Relaxed crystal structures

ScAuGe (P63mc), relaxed in PBE:
{"group": "P6_3mc", "cell": {"a": 4.367, "c": 6.913}, "sites": [["Sc", "2a", 0, 0, 0], ["Au", "2b", "1/3", "2/3", 0.1966], ["Ge", "2b", "1/3", "2/3", 0.7967]]}

YAuGe (P63/mmc), relaxed in PBE:
{"group": "P6_3/mmc", "cell": {"a": 4.405, "c": 7.722}, "sites": [["Y", "2a", 0, 0, 0], ["Au", "2c", "1/3", "2/3", 0.25], ["Ge", "2d", "1/3", "2/3", 0.75]]}

PrAuGe (P63mc), relaxed in PBE:
{"group": "P6_3mc", "cell": {"a": 4.52, "c": 7.933}, "sites": [["Pr", "2a", 0, 0, 0], ["Au", "2b", "1/3", "2/3", 0.2317], ["Ge", "2b", "1/3", "2/3", 0.7822]]}

SrAuGe (Imm2), relaxed in PBE:
{"group": "Imm2", "cell": {"a": 4.702, "b": 7.572, "c": 8.08}, "sites": [["Sr", "2a", 0, 0, 0.54], ["Sr", "2b", 0, 0.5, 0.4665], ["Au", "4d", 0, 0.2182, 0.1687], ["Ge", "4d", 0, 0.3153, 0.8346]]}

NaSrAuGe (Ama2), relaxed in PBE:
{"group": "Ama2", "cell": {"a": 5.987, "b": 7.492, "c": 9.242}, "sites": [["Au", "4a", 0, 0, 0], ["Ge", "4b", 0.25, 0.2831, 0.0178], ["Sr", "4b", 0.25, 0.666, 0.1816], ["Na", "4b", 0.25, 0.6391, 0.8245]]}

Li2AuGe (F-43m), relaxed in PBE:
{"group": "F-43m", "cell": {"a": 6.24}, "sites": [["Ge", "4a", 0, 0, 0], ["Au", "4c", 0.25, 0.25, 0.25], ["Li", "4b", 0.5, 0.5, 0.5], ["Li", "4d", 0.75, 0.75, 0.75]]}

LaAuAl2Ge (I4mm), relaxed in PBE:
{"group": "I4mm", "cell": {"a": 4.412, "c": 10.734}, "sites": [["La", "2a", 0, 0, 0], ["Au", "2a", 0, 0, 0.6436], ["Ge", "2a", 0, 0, 0.4041], ["Al", "4b", 0, 0.5, 0.2597]]}
